Relaxed structures from a DFT study of Sc at the (11-21)[1-100] symmetric tilt grain boundary in hcp Ru

They can include metastable forms and reference structures, such as a clean host or a free molecule. Learned potentials proposed many of the starting structures, and made any amorphous part.

A bicrystal and its third vector (Ru159Sc), relaxed in r2SCAN:
160
Lattice="9.3673 0 -0.0059 -4.6836 8.9433 0.0105 -0.0162 0.0218 25.9132" pbc="T T T"
Ru 2.412 2.534 0.04
Ru 7.1 2.532 0.045
Ru 0.072 7.006 0.043
Ru 4.758 7.005 0.045
Ru 1.007 0.464 0.726
Ru 5.688 0.464 0.726
Ru -1.337 4.935 0.725
Ru 3.346 4.935 0.725
Ru 0.157 2.928 1.306
Ru 4.842 2.929 1.305
Ru -2.186 7.398 1.304
Ru 2.5 7.399 1.306
Ru 3.355 0.889 1.951
Ru 8.04 0.888 1.953
Ru 1.014 5.361 1.953
Ru 5.698 5.36 1.952
Ru 2.517 3.314 2.61
Ru 7.201 3.314 2.607
Ru 0.176 7.789 2.611
Ru 4.858 7.787 2.609
Ru 0.97 1.3 3.246
Ru 5.655 1.301 3.243
Ru -1.371 5.773 3.242
Ru 3.312 5.771 3.242
Ru 0.193 3.745 3.89
Ru 4.875 3.747 3.891
Ru -2.149 8.218 3.892
Ru 2.534 8.215 3.889
Ru 3.315 1.714 4.54
Ru 7.998 1.715 4.541
Ru 0.974 6.184 4.542
Ru 5.658 6.185 4.544
Ru -2.151 4.155 5.195
Ru 2.531 4.155 5.188
Ru -4.495 8.629 5.192
Ru 0.191 8.627 5.187
Ru 0.975 2.124 5.83
Ru 5.66 2.122 5.833
Ru -1.367 6.594 5.83
Ru 3.318 6.598 5.829
Ru 2.532 0.089 6.472
Ru 7.213 0.09 6.462
Ru 0.189 4.555 6.468
Ru 4.872 4.559 6.465
Ru 3.318 2.534 7.112
Ru 8 2.528 7.112
Ru 0.975 6.988 7.109
Ru 5.655 7 7.103
Ru 0.19 0.499 7.758
Ru 4.877 0.495 7.754
Ru -2.15 4.959 7.757
Ru 2.53 4.975 7.759
Ru 0.978 2.929 8.425
Ru 5.651 2.944 8.4
Ru -1.372 7.402 8.404
Ru 3.309 7.407 8.413
Ru 2.535 0.895 9.025
Ru 0.19 5.388 9.038
Ru 7.202 0.899 9.073
Ru 4.883 5.398 9.05
Ru -1.347 3.362 9.701
Ru 3.339 3.391 9.693
Ru -3.695 7.846 9.686
Ru 0.974 7.821 9.69
Ru 0.141 1.304 10.323
Ru 4.88 1.305 10.309
Ru -2.202 5.784 10.338
Ru 2.503 5.778 10.366
Ru 5.671 3.728 10.988
Ru 0.954 3.8 10.951
Ru -1.348 8.173 11.023
Ru 3.332 8.213 11.013
Ru 7.178 1.745 11.596
Ru 0.154 6.211 11.589
Ru 4.869 6.245 11.551
Sc 2.452 1.77 11.692
Ru 1.047 8.632 12.234
Ru -1.275 4.172 12.272
Ru 3.528 4.268 12.331
Ru -3.671 8.593 12.262
Ru -0.159 1.958 13.049
Ru 4.684 1.968 12.971
Ru -2.413 6.442 12.994
Ru 2.206 6.45 13.031
Ru 1.31 4.012 13.638
Ru 5.968 4.075 13.674
Ru -1.056 8.547 13.677
Ru 3.616 8.517 13.703
Ru 2.128 1.577 14.35
Ru 6.843 1.598 14.296
Ru -0.172 6.059 14.264
Ru 4.483 6.053 14.27
Ru -1.017 3.631 14.933
Ru 3.644 3.615 14.904
Ru -3.389 8.083 14.917
Ru 1.293 8.093 14.93
Ru -0.205 1.191 15.58
Ru 4.477 1.195 15.579
Ru -2.551 5.667 15.575
Ru 2.132 5.662 15.563
Ru 1.329 3.23 16.221
Ru 6.024 3.214 16.21
Ru -1.007 7.685 16.206
Ru 3.675 7.68 16.211
Ru 4.458 5.231 16.848
Ru 2.116 0.767 16.865
Ru 6.796 0.771 16.869
Ru -0.226 5.239 16.859
Ru -1.008 2.8 17.513
Ru 3.68 2.798 17.517
Ru -3.351 7.268 17.511
Ru 1.336 7.268 17.507
Ru 4.46 0.354 18.155
Ru 9.14 0.355 18.158
Ru 2.119 4.827 18.162
Ru 6.799 4.83 18.153
Ru 1.332 2.388 18.803
Ru 6.016 2.39 18.801
Ru -1.011 6.862 18.798
Ru 3.674 6.858 18.8
Ru -0.222 4.426 19.435
Ru 4.463 4.423 19.434
Ru -2.565 8.894 19.449
Ru 2.12 8.894 19.449
Ru -1.008 1.987 20.078
Ru 3.675 1.985 20.074
Ru -3.35 6.457 20.075
Ru 1.333 6.457 20.077
Ru 2.116 4.016 20.723
Ru 6.8 4.015 20.723
Ru -0.225 8.488 20.723
Ru 4.459 8.487 20.723
Ru 1.336 1.575 21.378
Ru 6.019 1.573 21.377
Ru -1.007 6.047 21.375
Ru 3.677 6.046 21.375
Ru -0.229 3.602 22.025
Ru 4.456 3.601 22.024
Ru -2.57 8.072 22.025
Ru 2.114 8.074 22.026
Ru 3.664 1.145 22.658
Ru 8.347 1.145 22.66
Ru 1.321 5.616 22.659
Ru 6.005 5.616 22.659
Ru 2.157 3.186 23.311
Ru 6.84 3.188 23.311
Ru -0.185 7.659 23.311
Ru 4.498 7.657 23.312
Ru 1.298 0.758 23.964
Ru 5.984 0.76 23.965
Ru -1.044 5.23 23.965
Ru 3.639 5.231 23.964
Ru -0.195 2.768 24.547
Ru 4.485 2.767 24.544
Ru -2.536 7.238 24.547
Ru 2.145 7.239 24.546
Ru 3.571 0.354 25.213
Ru 8.256 0.353 25.212
Ru 1.23 4.826 25.211
Ru 5.913 4.824 25.213

A bicrystal and its third vector (Ru79Sc), relaxed in r2SCAN:
80
Lattice="7.0255 -4.4716 -0.0098 2.3418 4.4716 0.0019 -0.022 0.0222 25.9415" pbc="T T T"
Ru 4.76 -1.933 0.044
Ru 2.415 2.539 0.044
Ru 1.005 0.469 0.726
Ru 5.688 0.47 0.727
Ru 2.5 -1.539 1.3
Ru 7.183 -1.539 1.297
Ru 5.698 -3.578 1.952
Ru 3.356 0.894 1.953
Ru 4.862 -1.15 2.61
Ru 2.518 3.321 2.613
Ru 0.972 1.306 3.246
Ru 5.655 1.31 3.244
Ru 2.534 -0.718 3.891
Ru 7.219 -0.722 3.881
Ru 5.658 -2.753 4.54
Ru 3.318 1.718 4.544
Ru 4.877 -0.313 5.187
Ru 2.531 4.161 5.187
Ru 8.001 -2.339 5.82
Ru 5.661 2.127 5.832
Ru 2.533 0.093 6.474
Ru 7.217 0.092 6.464
Ru 5.664 -1.947 7.114
Ru 3.318 2.539 7.106
Ru 7.216 -3.96 7.75
Ru 4.879 0.495 7.758
Ru 3.308 -1.527 8.398
Ru 8.005 -1.538 8.423
Ru 2.541 0.916 9.028
Ru 7.2 0.915 9.056
Ru 5.669 -1.124 9.693
Ru 3.346 3.399 9.691
Ru 7.184 -3.176 10.331
Ru 4.878 1.298 10.315
Ru 3.32 -0.786 11.001
Ru 7.97 -0.669 10.958
Ru 4.83 -2.728 11.616
Sc 2.478 1.813 11.717
Ru 5.737 -0.311 12.256
Ru 1.129 -0.238 12.299
Ru 4.716 1.977 12.976
Ru 6.848 -2.505 13.066
Ru 8.307 -0.454 13.668
Ru 3.614 -0.368 13.69
Ru 6.849 1.603 14.318
Ru 2.109 1.577 14.377
Ru 3.638 3.606 14.923
Ru 5.996 -0.841 14.952
Ru 6.809 -3.285 15.582
Ru 4.47 1.197 15.605
Ru 3.674 -1.255 16.232
Ru 8.344 -1.248 16.237
Ru 2.108 0.758 16.884
Ru 6.788 0.774 16.896
Ru 6.011 -1.672 17.526
Ru 3.668 2.8 17.541
Ru 6.792 -4.116 18.182
Ru 4.451 0.36 18.183
Ru 3.666 -2.078 18.827
Ru 1.324 2.389 18.83
Ru 2.111 -0.047 19.463
Ru 6.795 -0.046 19.466
Ru 6.007 -2.483 20.095
Ru 3.666 1.988 20.1
Ru 4.45 -0.453 20.75
Ru 2.108 4.018 20.75
Ru 1.327 1.578 21.405
Ru 6.011 1.578 21.405
Ru 6.787 -0.866 22.044
Ru 2.105 -0.869 22.05
Ru 5.997 -3.325 22.686
Ru 3.655 1.148 22.687
Ru 4.488 -1.281 23.339
Ru 2.147 3.188 23.341
Ru 1.288 0.759 23.993
Ru 5.974 0.761 23.995
Ru 6.822 -1.703 24.565
Ru 4.478 2.769 24.574
Ru 3.561 0.358 25.24
Ru 8.245 0.357 25.24
